Relaxed structures from a DFT study of these cases, among others:
- the reaction Ga(OCH3)2* + F* + CH3OH(g) → Ga(OCH3)3* + HF(g) at a top Ga atom (originally bonded to 3 F and 2 O) on fluorinated β-Ga2O3(010), with 11.6 F per nm²
- the reaction Ga(OCH3)3* → Ga vacancy + Ga(OCH3)3(g) at a top Ga atom (originally bonded to 3 F and 2 O) on fluorinated β-Ga2O3(010), with 11.6 F per nm²
- the reaction Ga* + 3 F* → Ga vacancy + GaF3(g) at a top Ga atom (originally bonded to 3 F and 2 O) on fluorinated β-Ga2O3(010), with 11.6 F per nm²
- the reaction Ga* + 3 F* + 3 CH3OH(g) → Ga vacancy + Ga(OCH3)3(g) + 3 HF(g) at a top Ga atom (originally bonded to 3 F and 2 O) on fluorinated β-Ga2O3(010), with 11.6 F per nm²
- the vacancy left by removing a top Ga atom (originally bonded to 3 F and 2 O) and 3 F on fluorinated β-Ga2O3(010), with 11.6 F per nm²
- gaseous Ga(OCH3)3
- the reaction Ga(OCH3)2* + F* + Si(CH3)3(OCH3)(g) → Ga(OCH3)3* + SiF(CH3)3(g) at a top Ga atom (originally bonded to 3 F and 2 O) on fluorinated β-Ga2O3(010), with 11.6 F per nm²
- the reaction Ga* + 3 F* + 3 Si(CH3)3(OCH3)(g) → Ga vacancy + Ga(OCH3)3(g) + 3 SiF(CH3)3(g) at a top Ga atom (originally bonded to 3 F and 2 O) on fluorinated β-Ga2O3(010), with 11.6 F per nm²

They can include metastable forms and reference structures, such as a clean host or a free molecule. Learned potentials proposed many of the starting structures, and made any amorphous part.

A slab (C3F29Ga48H9O59), relaxed in r2SCAN+rVV10 with the first 48 atoms held:
148
Lattice="11.595 0 0 -2.9132 11.8541 0 0 0 30" pbc="T T F"
F 0.421 1.846 6.002
F 6.207 1.847 6.006
F 2.45 10.017 6.001
F 8.243 10.016 6
F 1.438 5.93 6.186
F 7.235 5.929 6.186
F 4.337 5.929 6.371
F 10.134 5.93 6.371
Ga 0.072 5.023 7.224
Ga 5.868 5.022 7.224
Ga 2.802 6.839 7.224
Ga 8.6 6.838 7.224
F 1.545 0.019 7.572
F 7.342 0.02 7.572
Ga 1.18 1.976 7.566
Ga 6.975 1.976 7.567
O 1.456 3.825 7.609
F 4.438 3.794 7.647
O 7.253 3.825 7.608
F 10.237 3.793 7.646
O 1.418 8.035 7.608
O 7.216 8.034 7.609
F -1.565 8.067 7.646
F 4.232 8.066 7.645
Ga 1.692 9.885 7.566
Ga 7.489 9.884 7.566
F 1.327 11.842 7.574
F 7.126 11.844 7.573
O 0.003 5.939 8.832
O 2.871 5.923 8.832
O 5.801 5.938 8.832
O 8.669 5.922 8.832
O 2.711 2.022 8.922
O 8.508 2.022 8.923
Ga 2.882 4.02 8.894
Ga 8.68 4.019 8.893
Ga -0.009 7.841 8.893
Ga 5.79 7.84 8.894
O 0.161 9.838 8.921
O 5.959 9.839 8.92
Ga 4.268 1.071 9.055
Ga 10.066 1.071 9.054
O 0.104 1.823 9.086
O 5.9 1.823 9.087
O 2.77 10.037 9.085
O 8.567 10.038 9.085
Ga -1.396 10.79 9.053
Ga 4.402 10.79 9.053
Ga -0.035 4.847 10.318
Ga 5.764 4.849 10.32
Ga 2.907 7.013 10.319
Ga 8.706 7.006 10.325
O 4.16 3.97 10.376
O 9.953 3.971 10.376
O -1.286 7.891 10.374
O 4.514 7.89 10.371
O 1.538 3.849 10.469
O 7.332 3.847 10.474
O 1.334 8.01 10.462
O 7.134 8.011 10.471
O 4.266 0.064 10.592
O 10.062 0.06 10.59
Ga 1.338 1.856 10.561
Ga 7.132 1.858 10.582
Ga 1.531 10.005 10.553
Ga 7.333 10.004 10.565
O -1.393 11.796 10.59
O 4.403 11.8 10.59
Ga 2.991 4.076 11.89
Ga 8.78 4.066 11.896
O 0.064 5.873 11.856
O 5.87 5.874 11.86
O 2.815 5.987 11.859
O 8.608 5.987 11.87
Ga -0.108 7.784 11.886
Ga 5.688 7.787 11.884
O 2.788 2.087 11.972
O 8.577 2.089 11.986
O 0.088 9.774 11.976
O 5.886 9.771 11.99
Ga 4.352 1.079 12.141
Ga 10.146 1.089 12.131
O 0.167 1.959 12.081
O 5.956 1.968 12.114
O 2.715 9.884 12.053
O 8.505 9.882 12.082
Ga -1.488 10.768 12.13
Ga 4.313 10.779 12.133
O 4.225 4.125 13.387
O 10.029 4.123 13.372
Ga 0.066 4.872 13.391
Ga 5.859 4.873 13.394
Ga 2.825 7.001 13.391
Ga 8.622 6.999 13.401
O 4.471 7.721 13.366
O -1.345 7.757 13.374
Ga 1.454 1.898 13.549
O 1.615 3.912 13.523
O 7.415 3.922 13.544
O 1.253 7.928 13.503
Ga 1.451 9.934 13.535
O 7.262 0.001 13.629
Ga 7.191 1.911 13.628
O 7.07 7.955 13.557
Ga 7.238 9.948 13.57
O 1.444 11.836 13.622
O 7.225 11.842 13.613
O -1.446 11.853 13.617
F 3.01 9.61 14.708
F -0.083 2.146 14.819
O 2.903 2.082 14.794
O 8.714 2.107 14.811
F 8.822 9.741 14.828
O 0.055 9.761 14.844
Ga 3.105 3.936 14.869
Ga 8.95 3.958 14.876
F 0.084 5.939 14.883
F 2.796 5.927 14.871
F 5.886 5.934 14.9
F 8.601 5.927 14.889
Ga -0.247 7.914 14.873
Ga 5.533 7.911 14.885
O 5.802 9.758 14.859
O 5.759 2.115 15.04
Ga 10.07 0.899 15.221
Ga 4.398 10.938 15.237
Ga -1.335 10.968 15.243
Ga 4.293 0.838 15.266
F 11.551 0.023 16.102
H 6.537 3.715 16.139
O 2.899 11.64 16.232
F 8.723 0.024 16.277
C 6.205 2.684 16.3
O 2.85 0.008 16.383
F 9.543 4.084 16.517
F -0.923 7.784 16.48
F 4.806 7.776 16.472
F 3.539 4.092 16.56
H 7.014 2.096 16.727
H 5.364 2.746 16.99
H 1.874 1.73 17.089
H 1.834 10.04 17.074
C 2.573 10.789 17.359
C 2.405 0.859 17.467
H 3.475 10.287 17.715
H 3.281 1.191 18.029
H 1.76 0.279 18.124
H 2.181 11.406 18.167
